Relaxed structures from a DFT study of a free-standing 0.64 nm diameter [0001] nanowire of Ru (P63/mmc); 10 atoms per repeat

They can include metastable forms, forms that only their symmetry keeps from distorting, and reference structures, such as a clean host or a free molecule. Many lattices were held, and may come from another functional.

A wire (10 Ru atoms), relaxed in PBEsol:
10
Lattice="4.2646 0 0 0 16.6 0 0 -8.3 14.376" pbc="T F F"
Ru 1.078 4.609 4.595
Ru 3.21 3.698 5.303
Ru 3.205 6.166 5.511
Ru 1.073 6.02 6.631
Ru 1.076 3.416 6.812
Ru 3.208 2.329 7.503
Ru 3.207 4.835 7.652
Ru 1.074 4.783 8.919
Ru 1.074 2.378 9.214
Ru 3.206 3.266 9.741

A wire (10 Ru atoms), relaxed in PBEsol:
10
Lattice="4.2646 0 0 0 16.6 0 0 -8.3 14.376" pbc="T F F"
Ru 1.066 4.875 4.641
Ru 3.198 5.993 5.287
Ru 3.198 3.573 5.399
Ru 1.066 3.408 6.76
Ru 1.066 5.988 6.793
Ru 3.198 2.312 7.582
Ru 3.198 4.892 7.616
Ru 1.066 4.728 8.977
Ru 1.066 2.308 9.09
Ru 3.198 3.424 9.735

A wire (10 Ru atoms), relaxed in r2SCAN:
10
Lattice="4.2646 0 0 0 16.6 0 0 -8.3 14.376" pbc="T F F"
Ru 1.075 4.62 4.54
Ru 3.207 3.681 5.332
Ru 3.207 6.165 5.524
Ru 1.076 6.072 6.56
Ru 1.075 3.437 6.766
Ru 3.207 2.32 7.515
Ru 3.207 4.828 7.711
Ru 1.075 4.792 8.906
Ru 1.075 2.385 9.227
Ru 3.208 3.201 9.798

A wire (10 Ru atoms, net moment 3.5 μB), relaxed in r2SCAN:
10
Lattice="4.2646 0 0 0 16.6 0 0 -8.3 14.376" pbc="T F F"
Ru 1.075 4.747 4.524
Ru 3.207 3.621 5.354
Ru 3.207 6.135 5.475
Ru 1.075 6.047 6.642
Ru 1.075 3.419 6.686
Ru 3.207 2.295 7.614
Ru 3.207 4.773 7.644
Ru 1.075 4.753 9.017
Ru 1.075 2.203 9.061
Ru 3.207 3.507 9.862
